Relaxed structures from a DFT study of O on S's site beside O on S's site across the layer in free-standing monolayer 2H-MoS2

They can include metastable forms and reference structures, such as a clean host or a free molecule. Learned potentials proposed many of the starting structures, and made any amorphous part.

A slab (Mo36O2S70, charge +2), relaxed in r2SCAN+rVV10:
108
Lattice="19.0338 0 0 -9.5169 16.4837 0 0 0 19" pbc="T T F"
S 9.524 1.828 7.948
S 4.751 4.567 7.948
S 7.933 4.572 7.946
S 11.115 4.572 7.947
S 14.296 4.566 7.95
S 0.006 7.298 7.948
S 6.347 7.319 7.946
S 9.524 7.321 7.947
S 12.7 7.318 7.947
S -4.753 10.067 7.949
S -1.58 10.061 7.949
S 1.593 10.061 7.948
S 4.766 10.068 7.949
S 7.938 10.074 7.946
S 11.109 10.073 7.947
S -3.172 12.819 7.948
S 0.007 12.816 7.947
S 3.185 12.819 7.948
S 9.523 12.831 7.949
S -4.772 15.575 7.946
S -1.586 15.567 7.947
S 1.599 15.567 7.948
S 4.785 15.575 7.947
S 3.106 1.839 7.953
S 6.328 1.83 7.951
S 12.719 1.83 7.952
S 15.941 1.84 7.954
S -1.554 4.505 7.955
S 1.567 4.505 7.954
S -3.156 7.3 7.953
S 3.169 7.3 7.952
S -6.352 12.834 7.951
S 6.365 12.834 7.952
S -7.971 15.619 7.953
S 7.984 15.619 7.953
O 0.006 1.827 8.334
Mo 3.15 0.012 9.5
Mo 15.897 0.012 9.501
Mo 0.006 0.139 9.501
Mo -1.454 2.67 9.502
Mo 1.468 2.67 9.501
Mo 4.73 2.741 9.499
Mo 7.928 2.742 9.498
Mo 11.119 2.742 9.499
Mo 14.317 2.741 9.501
Mo -3.147 5.46 9.501
Mo 0.007 5.457 9.502
Mo 3.16 5.46 9.5
Mo 6.343 5.485 9.498
Mo 9.523 5.487 9.498
Mo 12.704 5.485 9.5
Mo -4.747 8.229 9.5
Mo -1.575 8.222 9.5
Mo 1.588 8.222 9.5
Mo 4.76 8.229 9.499
Mo 7.935 8.238 9.498
Mo 11.112 8.238 9.499
Mo -6.343 10.993 9.499
Mo -3.167 10.983 9.499
Mo 0.006 10.981 9.499
Mo 3.18 10.983 9.499
Mo 6.355 10.992 9.499
Mo 9.523 10.994 9.499
Mo -4.762 13.743 9.499
Mo -1.583 13.733 9.498
Mo 1.596 13.733 9.499
Mo 4.775 13.743 9.5
Mo -7.94 13.763 9.5
Mo 7.953 13.763 9.5
Mo -3.181 16.482 9.499
Mo 0.006 16.481 9.498
Mo 3.194 16.482 9.5
O 0.006 1.826 10.668
S 3.108 1.839 11.048
S 6.33 1.829 11.047
S 9.523 1.828 11.049
S 12.717 1.829 11.048
S 15.939 1.839 11.049
S -1.555 4.506 11.049
S 1.569 4.505 11.049
S -3.157 7.301 11.049
S 3.171 7.301 11.048
S 9.523 7.321 11.049
S -4.753 10.068 11.049
S 4.766 10.068 11.049
S -6.351 12.834 11.047
S -3.171 12.819 11.05
S 3.184 12.819 11.05
S 6.364 12.833 11.047
S -7.972 15.619 11.048
S -1.585 15.567 11.049
S 1.598 15.566 11.05
S 7.984 15.618 11.048
S 4.753 4.567 11.05
S 7.933 4.572 11.05
S 11.113 4.572 11.051
S 14.294 4.567 11.052
S 0.007 7.3 11.054
S 6.348 7.319 11.051
S 12.699 7.319 11.052
S -1.58 10.062 11.05
S 1.593 10.062 11.05
S 7.938 10.073 11.051
S 11.109 10.073 11.051
S 0.006 12.816 11.05
S 9.523 12.83 11.051
S -4.77 15.574 11.053
S 4.783 15.574 11.053

A slab (Mo36O2S70, charge +2, net moment 2 μB), relaxed in r2SCAN+rVV10:
108
Lattice="19.0338 0 0 -9.5169 16.4837 0 0 0 19" pbc="T T F"
S 6.324 1.831 7.949
S 9.514 1.833 7.947
S 12.714 1.837 7.944
S 15.935 1.844 7.944
S -1.56 4.511 7.947
S 1.564 4.507 7.949
S 4.743 4.57 7.947
S 7.928 4.579 7.946
S 11.109 4.574 7.944
S 14.286 4.572 7.942
S -3.161 7.303 7.947
S -0.002 7.302 7.945
S 3.166 7.305 7.949
S 6.343 7.319 7.946
S 9.515 7.326 7.946
S 12.696 7.325 7.944
S -4.762 10.072 7.946
S -1.584 10.068 7.947
S 1.588 10.062 7.946
S 4.757 10.071 7.948
S 7.934 10.079 7.944
S 11.105 10.075 7.945
S -6.355 12.84 7.948
S -3.177 12.821 7.948
S -0.003 12.82 7.946
S 3.181 12.825 7.944
S 6.361 12.835 7.945
S 9.516 12.836 7.943
S -7.976 15.621 7.949
S -4.78 15.579 7.944
S -1.591 15.574 7.947
S 1.593 15.568 7.944
S 4.777 15.58 7.942
S 7.982 15.625 7.945
S 3.103 1.847 7.95
O -0.002 1.832 8.328
Mo 3.144 0.018 9.5
Mo 6.327 0 9.501
Mo 9.521 0.001 9.499
Mo 12.702 0.006 9.496
Mo 15.895 0.016 9.495
Mo 0.001 0.145 9.497
Mo -1.464 2.676 9.496
Mo 1.459 2.673 9.499
Mo 4.729 2.745 9.502
Mo 11.114 2.743 9.498
Mo 14.313 2.747 9.496
Mo 7.92 2.75 9.501
Mo -3.155 5.462 9.498
Mo 0.005 5.458 9.499
Mo 3.153 5.467 9.501
Mo 6.334 5.486 9.502
Mo 9.521 5.492 9.5
Mo 12.696 5.491 9.498
Mo -4.749 8.234 9.5
Mo -1.583 8.228 9.5
Mo 1.58 8.223 9.501
Mo 4.758 8.231 9.501
Mo 7.927 8.245 9.501
Mo 11.105 8.24 9.5
Mo -6.35 10.999 9.5
Mo -3.175 10.984 9.501
Mo 0.005 10.984 9.501
Mo 3.171 10.991 9.5
Mo 6.351 10.995 9.499
Mo 9.519 11 9.499
Mo -4.766 13.749 9.501
Mo -1.591 13.741 9.501
Mo 1.59 13.735 9.499
Mo 4.773 13.748 9.497
Mo -7.945 13.763 9.499
Mo 7.946 13.768 9.497
O -0.004 1.831 10.667
S 12.716 1.836 11.049
S 15.935 1.843 11.047
S -1.561 4.509 11.048
S 6.361 12.837 11.05
S -7.978 15.621 11.048
S 4.778 15.581 11.05
S 7.98 15.626 11.048
S 3.101 1.846 11.05
S 6.324 1.831 11.054
S 9.516 1.833 11.053
S 1.562 4.505 11.051
S 4.742 4.57 11.057
S 7.929 4.579 11.056
S 11.11 4.573 11.054
S 14.287 4.57 11.052
S -3.162 7.301 11.052
S -0.003 7.301 11.056
S 3.166 7.306 11.053
S 6.343 7.32 11.057
S 9.515 7.326 11.054
S 12.696 7.324 11.054
S -4.762 10.071 11.054
S -1.584 10.067 11.054
S 1.589 10.062 11.055
S 4.758 10.073 11.052
S 7.934 10.081 11.055
S 11.104 10.076 11.055
S -6.356 12.841 11.053
S -3.177 12.821 11.054
S -0.002 12.821 11.054
S 3.182 12.827 11.053
S 9.515 12.837 11.053
S -4.781 15.579 11.058
S -1.589 15.574 11.055
S 1.595 15.569 11.052

A slab (Mo36O2S70, charge +1, net moment 1 μB), relaxed in r2SCAN+rVV10:
108
Lattice="19.0338 0 0 -9.5169 16.4837 0 0 0 19" pbc="T T F"
S 9.517 1.833 7.948
S 12.713 1.835 7.949
S 15.934 1.845 7.95
S 4.746 4.571 7.948
S 7.927 4.576 7.947
S 11.108 4.577 7.946
S 14.289 4.571 7.946
S 0.001 7.302 7.947
S 6.341 7.323 7.947
S 9.518 7.326 7.947
S 12.694 7.323 7.947
S -4.759 10.072 7.949
S -1.586 10.065 7.949
S 1.587 10.065 7.949
S 4.761 10.072 7.949
S 7.932 10.077 7.946
S 11.103 10.078 7.947
S -3.178 12.824 7.949
S 0 12.82 7.948
S 3.179 12.823 7.948
S 6.36 12.838 7.949
S 9.518 12.835 7.946
S -4.778 15.579 7.947
S -1.592 15.571 7.949
S 1.593 15.571 7.948
S 4.779 15.579 7.945
S 7.979 15.623 7.95
S 3.101 1.845 7.951
S 6.322 1.834 7.951
S -1.561 4.51 7.951
S 1.563 4.51 7.951
S -3.163 7.304 7.95
S 3.164 7.304 7.951
S -6.358 12.838 7.95
S -7.977 15.623 7.951
O 0.001 1.831 8.331
Mo 3.143 0.017 9.501
Mo 6.33 0.004 9.501
Mo 9.518 0.002 9.5
Mo 12.705 0.004 9.499
Mo 15.892 0.017 9.499
Mo 0.001 0.143 9.5
Mo -1.461 2.675 9.5
Mo 1.462 2.675 9.5
Mo 4.724 2.746 9.501
Mo 7.922 2.746 9.501
Mo 11.114 2.746 9.5
Mo 14.311 2.746 9.499
Mo -3.154 5.464 9.5
Mo 0.001 5.46 9.501
Mo 3.155 5.464 9.501
Mo 6.337 5.489 9.501
Mo 9.518 5.492 9.501
Mo 12.698 5.489 9.5
Mo -4.753 8.233 9.501
Mo -1.581 8.226 9.501
Mo 1.583 8.226 9.501
Mo 4.754 8.233 9.501
Mo 7.93 8.242 9.501
Mo 11.106 8.242 9.5
Mo -6.349 10.997 9.501
Mo -3.174 10.988 9.501
Mo 0.001 10.985 9.501
Mo 3.175 10.988 9.5
Mo 6.35 10.997 9.5
Mo 9.518 10.998 9.5
Mo -4.769 13.747 9.501
Mo -1.589 13.738 9.501
Mo 1.59 13.738 9.5
Mo 4.771 13.747 9.499
Mo -7.947 13.766 9.5
Mo 7.948 13.766 9.499
O 0 1.831 10.669
S 12.713 1.834 11.05
S 15.934 1.844 11.049
S -1.561 4.509 11.05
S 6.36 12.839 11.05
S -7.978 15.623 11.05
S 7.979 15.623 11.049
S 3.101 1.844 11.05
S 6.323 1.834 11.052
S 9.518 1.833 11.052
S 1.562 4.509 11.05
S 4.747 4.571 11.055
S 7.927 4.576 11.055
S 11.108 4.576 11.054
S 14.289 4.571 11.053
S -3.163 7.304 11.051
S 0.001 7.302 11.055
S 3.164 7.304 11.052
S 6.342 7.323 11.055
S 9.518 7.326 11.054
S 12.694 7.323 11.054
S -4.76 10.072 11.053
S -1.586 10.065 11.053
S 1.587 10.066 11.053
S 4.761 10.072 11.052
S 7.932 10.078 11.054
S 11.103 10.078 11.054
S -6.359 12.838 11.051
S -3.178 12.824 11.053
S 0.001 12.82 11.053
S 3.18 12.824 11.052
S 9.517 12.835 11.053
S -4.778 15.579 11.055
S -1.591 15.571 11.053
S 1.594 15.572 11.052
S 4.779 15.579 11.053

A slab (Mo36O2S70), relaxed in r2SCAN+rVV10:
108
Lattice="19.0338 0 0 -9.5169 16.4837 0 0 0 19" pbc="T T F"
S 3.1 1.845 7.946
S 6.321 1.836 7.946
S 9.518 1.834 7.947
S 12.715 1.836 7.948
S 15.935 1.845 7.949
S -1.561 4.507 7.948
S 1.562 4.508 7.946
S 4.746 4.571 7.942
S 7.927 4.576 7.944
S 11.109 4.576 7.946
S 14.289 4.57 7.944
S -3.163 7.301 7.947
S 0.001 7.299 7.944
S 3.165 7.302 7.946
S 6.342 7.323 7.944
S 9.518 7.326 7.945
S 12.694 7.322 7.946
S -4.76 10.071 7.947
S -1.586 10.063 7.947
S 1.588 10.064 7.947
S 4.762 10.072 7.947
S 7.932 10.078 7.945
S 11.103 10.078 7.945
S -6.361 12.839 7.947
S -3.18 12.824 7.947
S 0.001 12.82 7.947
S 3.182 12.824 7.948
S 6.362 12.839 7.948
S 9.517 12.835 7.944
S -7.979 15.624 7.948
S -4.78 15.58 7.944
S -1.592 15.573 7.947
S 1.595 15.573 7.948
S 4.782 15.581 7.946
S 7.98 15.624 7.949
O 0 1.831 8.328
Mo 3.142 0.017 9.499
Mo 6.328 0.005 9.499
Mo 9.518 0.002 9.5
Mo 12.707 0.005 9.501
Mo 15.894 0.018 9.502
Mo 0.001 0.142 9.501
Mo -1.462 2.675 9.501
Mo 1.463 2.675 9.499
Mo 4.723 2.748 9.499
Mo 7.921 2.746 9.499
Mo 11.115 2.746 9.501
Mo 14.313 2.748 9.502
Mo -3.155 5.461 9.501
Mo 0.001 5.458 9.5
Mo 3.156 5.462 9.499
Mo 6.337 5.489 9.499
Mo 9.518 5.492 9.5
Mo 12.698 5.489 9.501
Mo -4.752 8.232 9.5
Mo -1.582 8.223 9.5
Mo 1.584 8.223 9.499
Mo 4.754 8.232 9.499
Mo 7.93 8.242 9.5
Mo 11.105 8.242 9.5
Mo -6.349 10.998 9.5
Mo -3.174 10.987 9.5
Mo 0.001 10.983 9.499
Mo 3.176 10.987 9.5
Mo 6.351 10.998 9.5
Mo 9.518 10.998 9.5
Mo -4.771 13.748 9.5
Mo -1.59 13.738 9.499
Mo 1.591 13.738 9.5
Mo 4.773 13.748 9.501
Mo -7.95 13.767 9.5
Mo 7.951 13.766 9.501
O 0.001 1.832 10.673
S 3.1 1.845 11.052
S 6.32 1.836 11.052
S 9.517 1.834 11.053
S 12.715 1.836 11.055
S 15.936 1.845 11.054
S -1.56 4.508 11.053
S 1.563 4.507 11.052
S 4.746 4.571 11.056
S 7.926 4.576 11.054
S 11.108 4.576 11.056
S 14.289 4.571 11.058
S -3.163 7.302 11.054
S 0.001 7.299 11.054
S 3.165 7.301 11.052
S 6.341 7.322 11.054
S 9.518 7.325 11.055
S 12.694 7.323 11.055
S -4.76 10.071 11.053
S -1.586 10.064 11.052
S 1.588 10.063 11.052
S 4.761 10.071 11.053
S 7.932 10.078 11.055
S 11.103 10.078 11.055
S -6.36 12.839 11.053
S -3.18 12.824 11.052
S 0.001 12.82 11.053
S 3.181 12.824 11.053
S 6.362 12.839 11.054
S 9.518 12.835 11.057
S -7.978 15.624 11.053
S -4.78 15.58 11.054
S -1.593 15.572 11.052
S 1.594 15.572 11.053
S 4.782 15.58 11.056
S 7.981 15.624 11.054

A slab (Mo36O2S70), relaxed in HSE06:
108
Lattice="18.902 0 0 -9.451 16.3696 0 0 0 19" pbc="T T F"
S 4.714 4.539 7.95
S 3.08 1.832 7.955
S 6.278 1.823 7.953
S 9.452 1.821 7.956
S 12.626 1.823 7.957
S 15.822 1.833 7.958
S -1.553 4.477 7.957
S 1.552 4.477 7.955
S 7.872 4.545 7.953
S 11.031 4.544 7.954
S 14.188 4.539 7.953
S -0.001 7.249 7.952
S -3.143 7.25 7.955
S 3.143 7.251 7.953
S 6.297 7.272 7.952
S 9.451 7.275 7.953
S 12.605 7.271 7.954
S -4.728 10.001 7.954
S -1.576 9.994 7.954
S 1.576 9.994 7.954
S 4.728 10.002 7.955
S 7.876 10.008 7.954
S 11.025 10.008 7.954
S -6.317 12.749 7.955
S -3.158 12.735 7.954
S 0.001 12.731 7.954
S 3.159 12.736 7.956
S 9.451 12.745 7.953
S 6.317 12.75 7.957
S -7.923 15.513 7.957
S -4.747 15.471 7.952
S -1.582 15.465 7.955
S 1.583 15.465 7.956
S 4.747 15.472 7.956
S 7.924 15.513 7.959
O 0 1.818 8.339
Mo 3.122 0.016 9.5
Mo 6.285 0.005 9.499
Mo 9.451 0.002 9.5
Mo 12.618 0.005 9.502
Mo 15.781 0.017 9.503
Mo 0.001 0.139 9.502
Mo -1.453 2.657 9.502
Mo 1.455 2.656 9.499
Mo 4.691 2.73 9.498
Mo 7.866 2.728 9.499
Mo 11.037 2.728 9.501
Mo 14.212 2.731 9.503
Mo 0 5.421 9.499
Mo 3.135 5.424 9.498
Mo 15.766 5.423 9.501
Mo 6.293 5.452 9.498
Mo 9.451 5.454 9.5
Mo 12.609 5.451 9.501
Mo -4.72 8.175 9.5
Mo -1.572 8.167 9.499
Mo 1.572 8.167 9.498
Mo 4.72 8.175 9.499
Mo 7.874 8.185 9.5
Mo 11.028 8.185 9.5
Mo -6.306 10.921 9.5
Mo -3.153 10.91 9.498
Mo 0 10.907 9.498
Mo 3.153 10.911 9.499
Mo 6.306 10.921 9.501
Mo 9.451 10.921 9.501
Mo -1.579 13.643 9.499
Mo 1.579 13.643 9.5
Mo -4.738 13.652 9.499
Mo 4.739 13.652 9.502
Mo 7.896 13.669 9.502
Mo 11.006 13.669 9.501
O 0.001 1.819 10.663
S 3.081 1.832 11.044
S 6.277 1.823 11.044
S 9.45 1.821 11.045
S 12.625 1.823 11.047
S 15.823 1.833 11.047
S -1.552 4.478 11.045
S 1.553 4.478 11.043
S 4.714 4.539 11.047
S 7.871 4.545 11.046
S 11.03 4.545 11.048
S -3.142 7.252 11.044
S 0 7.25 11.046
S 3.142 7.251 11.043
S 6.296 7.271 11.046
S 9.451 7.275 11.046
S 12.605 7.272 11.047
S -4.728 10.001 11.044
S -1.576 9.994 11.043
S 1.576 9.993 11.043
S 4.727 10.001 11.044
S 7.876 10.007 11.047
S 11.026 10.007 11.047
S -6.316 12.749 11.045
S -3.158 12.734 11.043
S 0 12.731 11.044
S 3.158 12.734 11.045
S 6.317 12.749 11.047
S -7.922 15.513 11.045
S -4.746 15.471 11.046
S -1.583 15.464 11.043
S 1.581 15.464 11.045
S 4.747 15.472 11.049
S 7.924 15.514 11.047
S 14.188 4.54 11.05
S 9.452 12.745 11.05

A slab (Mo36O2S70, charge -1, net moment 1 μB), relaxed in r2SCAN+rVV10:
108
Lattice="19.0338 0 0 -9.5169 16.4837 0 0 0 19" pbc="T T F"
S 6.321 1.836 7.949
S 9.516 1.833 7.949
S 12.714 1.834 7.948
S 15.935 1.845 7.948
S -1.561 4.507 7.949
S 4.745 4.572 7.946
S 7.927 4.575 7.948
S 11.109 4.576 7.947
S 14.289 4.57 7.946
S -3.163 7.302 7.949
S 0 7.3 7.948
S 3.164 7.302 7.949
S 6.342 7.323 7.948
S 9.516 7.325 7.947
S 12.694 7.321 7.948
S -4.761 10.072 7.949
S -1.587 10.063 7.95
S 1.587 10.064 7.949
S 4.759 10.071 7.95
S 7.932 10.076 7.948
S 11.104 10.078 7.947
S -6.361 12.838 7.949
S -3.18 12.824 7.95
S -0.001 12.82 7.949
S 3.18 12.823 7.949
S 6.36 12.839 7.948
S 9.516 12.834 7.946
S -7.98 15.624 7.95
S -4.783 15.581 7.948
S -1.594 15.571 7.95
S 1.594 15.572 7.949
S 4.779 15.579 7.947
S 7.979 15.621 7.95
S 3.099 1.845 7.95
S 1.564 4.509 7.95
O -0.002 1.831 8.328
Mo 3.139 0.018 9.5
Mo 6.328 0.005 9.5
Mo 9.516 0.002 9.5
Mo 12.706 0.005 9.499
Mo 15.892 0.017 9.499
Mo -0.001 0.143 9.5
Mo -1.463 2.675 9.499
Mo 1.46 2.675 9.5
Mo 4.724 2.749 9.5
Mo 7.92 2.745 9.5
Mo 11.114 2.745 9.5
Mo 14.312 2.745 9.499
Mo -3.153 5.462 9.5
Mo -0.001 5.458 9.5
Mo 3.157 5.464 9.5
Mo 6.337 5.489 9.5
Mo 9.517 5.492 9.5
Mo 12.698 5.489 9.5
Mo -4.752 8.232 9.5
Mo -1.583 8.223 9.5
Mo 1.584 8.224 9.5
Mo 4.752 8.232 9.5
Mo 7.93 8.242 9.5
Mo 11.105 8.241 9.5
Mo -6.349 10.998 9.5
Mo -3.175 10.987 9.5
Mo 0 10.984 9.5
Mo 3.174 10.987 9.5
Mo 6.349 10.998 9.5
Mo 9.517 10.997 9.5
Mo -4.772 13.747 9.5
Mo -1.59 13.738 9.5
Mo 1.589 13.738 9.5
Mo 4.771 13.746 9.499
Mo 7.948 13.764 9.499
Mo 11.084 13.765 9.5
O -0.002 1.831 10.671
S 3.099 1.845 11.05
S 1.564 4.509 11.049
S -7.98 15.624 11.05
S 7.979 15.621 11.049
S 6.321 1.836 11.051
S 9.516 1.833 11.051
S 12.714 1.834 11.05
S 15.935 1.845 11.05
S -1.561 4.506 11.051
S 4.745 4.572 11.054
S 7.927 4.575 11.052
S 11.109 4.576 11.052
S 14.289 4.57 11.053
S -3.163 7.302 11.051
S 0 7.3 11.052
S 3.164 7.302 11.052
S 6.342 7.323 11.052
S 9.517 7.325 11.052
S 12.694 7.321 11.052
S -4.761 10.072 11.051
S -1.587 10.063 11.051
S 1.587 10.065 11.051
S 4.76 10.072 11.05
S 7.932 10.077 11.052
S 11.104 10.078 11.052
S -6.361 12.838 11.051
S -3.18 12.824 11.051
S -0.001 12.82 11.051
S 3.18 12.823 11.05
S 6.36 12.839 11.051
S 9.515 12.835 11.054
S -4.783 15.581 11.052
S -1.594 15.571 11.051
S 1.594 15.572 11.05
S 4.78 15.58 11.052

A slab (Mo36O2S70, charge -2), relaxed in r2SCAN+rVV10:
108
Lattice="19.0338 0 0 -9.5169 16.4837 0 0 0 19" pbc="T T F"
S 4.746 4.57 7.949
S 7.927 4.576 7.95
S 14.289 4.57 7.949
S 0 7.299 7.95
S 6.341 7.323 7.95
S 9.517 7.325 7.949
S 9.517 12.835 7.949
S 3.1 1.845 7.952
S 6.321 1.834 7.951
S 9.517 1.832 7.952
S 12.713 1.835 7.951
S 15.934 1.845 7.953
S -1.563 4.508 7.952
S 1.563 4.508 7.952
S 11.108 4.576 7.95
S -3.163 7.302 7.951
S 3.164 7.303 7.95
S 12.694 7.322 7.95
S -4.76 10.072 7.951
S -1.586 10.064 7.951
S 1.587 10.064 7.951
S 4.76 10.072 7.951
S 7.931 10.078 7.95
S 11.103 10.078 7.95
S -6.36 12.839 7.951
S -3.18 12.824 7.951
S 0 12.82 7.95
S 3.18 12.824 7.952
S 6.36 12.839 7.951
S -7.98 15.622 7.953
S -4.781 15.58 7.95
S -1.593 15.572 7.951
S 1.594 15.572 7.952
S 4.781 15.58 7.951
S 7.98 15.623 7.953
O 0 1.831 8.329
Mo 3.14 0.018 9.5
Mo 6.329 0.006 9.5
Mo 9.517 0.001 9.5
Mo 12.705 0.006 9.5
Mo 15.894 0.018 9.501
Mo 0 0.144 9.501
Mo -1.461 2.674 9.501
Mo 1.461 2.674 9.5
Mo 4.725 2.746 9.5
Mo 7.92 2.745 9.5
Mo 11.114 2.745 9.5
Mo 14.31 2.746 9.501
Mo -3.155 5.464 9.5
Mo 0 5.457 9.5
Mo 3.155 5.464 9.5
Mo 6.337 5.489 9.5
Mo 9.517 5.493 9.5
Mo 12.697 5.489 9.5
Mo -4.751 8.232 9.5
Mo -1.584 8.224 9.5
Mo 1.584 8.224 9.5
Mo 4.751 8.232 9.5
Mo 7.93 8.241 9.5
Mo 11.104 8.242 9.5
Mo -6.348 10.999 9.5
Mo -3.174 10.987 9.5
Mo 0 10.985 9.5
Mo 3.174 10.987 9.5
Mo 6.349 10.999 9.5
Mo 9.517 10.998 9.5
Mo -4.772 13.746 9.5
Mo -1.589 13.737 9.5
Mo 1.589 13.737 9.5
Mo 4.772 13.746 9.5
Mo -7.947 13.765 9.5
Mo 7.948 13.765 9.5
O 0 1.831 10.672
S 3.1 1.846 11.047
S 6.321 1.835 11.049
S 9.517 1.832 11.048
S 12.713 1.835 11.05
S 15.934 1.846 11.049
S -1.562 4.508 11.048
S 1.563 4.508 11.048
S 7.926 4.576 11.05
S 11.108 4.576 11.05
S -3.163 7.303 11.049
S 0 7.299 11.05
S 3.164 7.303 11.049
S 6.34 7.323 11.05
S 12.694 7.323 11.05
S -4.76 10.072 11.048
S -1.586 10.064 11.048
S 1.587 10.064 11.048
S 4.76 10.072 11.048
S 7.931 10.078 11.05
S 11.103 10.078 11.05
S -6.359 12.839 11.049
S -3.18 12.824 11.048
S 0 12.82 11.049
S 3.18 12.824 11.048
S 6.36 12.839 11.05
S -7.979 15.622 11.048
S -4.781 15.58 11.05
S -1.593 15.572 11.048
S 1.594 15.572 11.049
S 7.98 15.622 11.048
S 4.746 4.571 11.051
S 14.288 4.571 11.051
S 9.517 7.325 11.05
S 9.517 12.835 11.051
S 4.781 15.58 11.05

A slab (Mo36O2S70, charge -2, net moment 2 μB), relaxed in r2SCAN+rVV10:
108
Lattice="19.0338 0 0 -9.5169 16.4837 0 0 0 19" pbc="T T F"
S 4.745 4.57 7.949
S 14.288 4.571 7.949
S -0.001 7.3 7.95
S 6.34 7.323 7.95
S 9.518 12.835 7.949
S -4.78 15.579 7.95
S 4.78 15.58 7.949
S 3.101 1.845 7.953
S 6.321 1.834 7.951
S 9.517 1.832 7.951
S 12.713 1.834 7.95
S 15.933 1.846 7.952
S -1.563 4.509 7.953
S 1.562 4.508 7.952
S 7.926 4.575 7.95
S 11.108 4.576 7.95
S -3.164 7.303 7.951
S 3.163 7.303 7.95
S 9.517 7.326 7.95
S 12.694 7.323 7.951
S -4.76 10.071 7.952
S -1.587 10.064 7.952
S 1.586 10.064 7.951
S 4.76 10.072 7.951
S 7.931 10.078 7.95
S 11.103 10.078 7.951
S -6.359 12.838 7.951
S -3.18 12.823 7.952
S 0 12.819 7.95
S 3.18 12.824 7.951
S 6.36 12.839 7.95
S -7.979 15.622 7.953
S -1.593 15.571 7.951
S 1.593 15.571 7.951
S 7.981 15.623 7.953
O -0.001 1.831 8.329
Mo 3.142 0.017 9.5
Mo 6.329 0.005 9.5
Mo 9.517 0.001 9.5
Mo 12.705 0.005 9.5
Mo 15.893 0.018 9.499
Mo 0.001 0.144 9.501
Mo -1.461 2.674 9.5
Mo 1.462 2.674 9.499
Mo 4.725 2.746 9.5
Mo 7.92 2.744 9.5
Mo 11.114 2.744 9.5
Mo 14.309 2.746 9.5
Mo -3.155 5.464 9.5
Mo 0 5.458 9.5
Mo 3.154 5.465 9.5
Mo 6.336 5.489 9.5
Mo 9.517 5.493 9.5
Mo 12.697 5.489 9.5
Mo -4.751 8.232 9.501
Mo -1.584 8.225 9.5
Mo 1.583 8.224 9.5
Mo 4.751 8.232 9.5
Mo 7.93 8.242 9.5
Mo 11.104 8.242 9.5
Mo -6.348 10.999 9.5
Mo -3.174 10.987 9.5
Mo 0 10.985 9.5
Mo 3.174 10.987 9.5
Mo 6.348 10.999 9.5
Mo 9.517 10.998 9.5
Mo -4.772 13.746 9.5
Mo -1.589 13.737 9.5
Mo 1.589 13.737 9.5
Mo 4.772 13.746 9.5
Mo -7.947 13.765 9.5
Mo 7.948 13.765 9.499
O 0 1.832 10.671
S 3.1 1.845 11.047
S 6.322 1.834 11.05
S 9.517 1.832 11.049
S 12.713 1.834 11.049
S 15.933 1.845 11.047
S -1.563 4.507 11.047
S 1.562 4.508 11.047
S 7.926 4.575 11.05
S -3.163 7.302 11.05
S 3.163 7.303 11.049
S 6.34 7.323 11.05
S -4.76 10.072 11.049
S -1.586 10.064 11.049
S 1.586 10.064 11.048
S 4.76 10.072 11.049
S 7.931 10.078 11.05
S -6.359 12.839 11.05
S -3.18 12.824 11.049
S 0 12.82 11.05
S 3.18 12.824 11.048
S 6.36 12.839 11.049
S -7.979 15.622 11.048
S -1.593 15.571 11.049
S 1.593 15.571 11.048
S 4.781 15.58 11.049
S 7.979 15.623 11.047
S 4.745 4.571 11.051
S 11.107 4.575 11.05
S 14.288 4.57 11.051
S 0 7.3 11.05
S 9.516 7.325 11.05
S 12.693 7.322 11.05
S 11.103 10.078 11.05
S 9.517 12.835 11.051
S -4.78 15.58 11.05
